Relaxed crystal structures

Ti6Si2B (P-62m), relaxed in r2SCAN+rVV10:
{"group": "P-62m", "cell": {"a": 6.76, "c": 3.297}, "sites": [["Ti", "3f", 0.2389, 0, 0], ["Ti", "3g", 0.5998, 0, 0.5], ["Si", "2c", "1/3", "2/3", 0], ["B", "1b", 0, 0, 0.5]]}

Ti2Si2N5 (P-3m1), relaxed in r2SCAN+rVV10:
{"group": "P-3m1", "cell": {"a": 2.943, "c": 12.04}, "sites": [["N", "1a", 0, 0, 0], ["Ti", "2d", "1/3", "2/3", 0.1034], ["N", "2d", "2/3", "1/3", 0.1956], ["Si", "2d", "2/3", "1/3", 0.3403], ["N", "2d", "1/3", "2/3", 0.3808]]}

Ti2Si2N5 (R-3m), relaxed in r2SCAN+rVV10:
{"group": "R-3m", "cell": {"a": 2.941, "c": 36.056}, "sites": [["N", "3a", 0, 0, 0], ["Ti", "6c", 0, 0, 0.3678], ["N", "6c", 0, 0, 0.7321], ["Si", "6c", 0, 0, 0.7803], ["N", "6c", 0, 0, 0.1269]]}

Ti2Si2N5 (P-3m1), relaxed in r2SCAN+rVV10:
{"group": "P-3m1", "cell": {"a": 2.939, "c": 12.646}, "sites": [["N", "1a", 0, 0, 0], ["Ti", "2d", "1/3", "2/3", 0.0985], ["N", "2d", "2/3", "1/3", 0.1866], ["Si", "2d", "2/3", "1/3", 0.324], ["N", "2c", 0, 0, 0.3623]]}

CdTi2Si2N5 (R-3m), relaxed in r2SCAN+rVV10:
{"group": "R-3m", "cell": {"a": 2.937, "c": 46.429}, "sites": [["N", "3a", 0, 0, 0], ["Cd", "3b", 0, 0, 0.5], ["Ti", "6c", 0, 0, 0.3599], ["N", "6c", 0, 0, 0.7176], ["Si", "6c", 0, 0, 0.7545], ["N", "6c", 0, 0, 0.0992]]}

AgTi2Si2N5 (P-3m1), relaxed in r2SCAN+rVV10:
{"group": "P-3m1", "cell": {"a": 2.93, "c": 15.227}, "sites": [["N", "1a", 0, 0, 0], ["Ag", "1b", 0, 0, 0.5], ["Ti", "2d", "1/3", "2/3", 0.0814], ["N", "2d", "2/3", "1/3", 0.1555], ["Si", "2d", "2/3", "1/3", 0.2685], ["N", "2c", 0, 0, 0.302]]}

InTi2Si2N5 (R-3m), relaxed in r2SCAN+rVV10:
{"group": "R-3m", "cell": {"a": 2.951, "c": 47.92}, "sites": [["N", "3a", 0, 0, 0], ["In", "3b", 0, 0, 0.5], ["Ti", "6c", 0, 0, 0.3591], ["N", "6c", 0, 0, 0.7159], ["Si", "6c", 0, 0, 0.7517], ["N", "6c", 0, 0, 0.0958]]}

TiSiN2F (R3m), relaxed in r2SCAN+rVV10:
{"group": "R3m", "cell": {"a": 2.943, "c": 21.556}, "sites": [["F", "3a", 0, 0, 0], ["Ti", "3a", 0, 0, 0.3909], ["N", "3a", 0, 0, 0.7734], ["Si", "3a", 0, 0, 0.8542], ["N", "3a", 0, 0, 0.2099]]}

HgTi2Si2N5 (R-3m), relaxed in r2SCAN+rVV10:
{"group": "R-3m", "cell": {"a": 2.943, "c": 46.324}, "sites": [["N", "3a", 0, 0, 0], ["Hg", "3b", 0, 0, 0.5], ["Ti", "6c", 0, 0, 0.36], ["N", "6c", 0, 0, 0.7177], ["Si", "6c", 0, 0, 0.7547], ["N", "6c", 0, 0, 0.0992]]}

HgTi2Si2N5 (P-6m2), relaxed in r2SCAN+rVV10:
{"group": "P-6m2", "cell": {"a": 2.945, "c": 15.519}, "sites": [["N", "1a", 0, 0, 0], ["Hg", "1d", "1/3", "2/3", 0.5], ["Ti", "2h", "1/3", "2/3", 0.0838], ["N", "2i", "2/3", "1/3", 0.155], ["Si", "2i", "2/3", "1/3", 0.2657], ["N", "2g", 0, 0, 0.2992]]}

HgTi2Si2N5 (P-3m1), relaxed in r2SCAN+rVV10:
{"group": "P-3m1", "cell": {"a": 2.942, "c": 15.334}, "sites": [["N", "1a", 0, 0, 0], ["Hg", "1b", 0, 0, 0.5], ["Ti", "2d", "1/3", "2/3", 0.0803], ["N", "2d", "2/3", "1/3", 0.1541], ["Si", "2d", "2/3", "1/3", 0.2657], ["N", "2c", 0, 0, 0.2999]]}

HgTi2Si2N5 (P3m1), relaxed in r2SCAN+rVV10:
{"group": "P3m1", "cell": {"a": 2.944, "c": 15.452}, "sites": [["N", "1a", 0, 0, 0], ["Hg", "1b", "1/3", "2/3", 0.4988], ["Ti", "1b", "1/3", "2/3", 0.0798], ["Ti", "1c", "2/3", "1/3", 0.9202], ["N", "1c", "2/3", "1/3", 0.1528], ["N", "1b", "1/3", "2/3", 0.8472], ["Si", "1c", "2/3", "1/3", 0.2638], ["Si", "1b", "1/3", "2/3", 0.7361], ["N", "1a", 0, 0, 0.2975], ["N", "1a", 0, 0, 0.7025]]}

HgTi2Si2N5 (R-3m), relaxed in PBEsol:
{"group": "R-3m", "cell": {"a": 2.938, "c": 46.88}, "sites": [["N", "3a", 0, 0, 0], ["Hg", "3b", 0, 0, 0.5], ["Ti", "6c", 0, 0, 0.3594], ["N", "6c", 0, 0, 0.7168], ["Si", "6c", 0, 0, 0.7536], ["N", "6c", 0, 0, 0.0982]]}
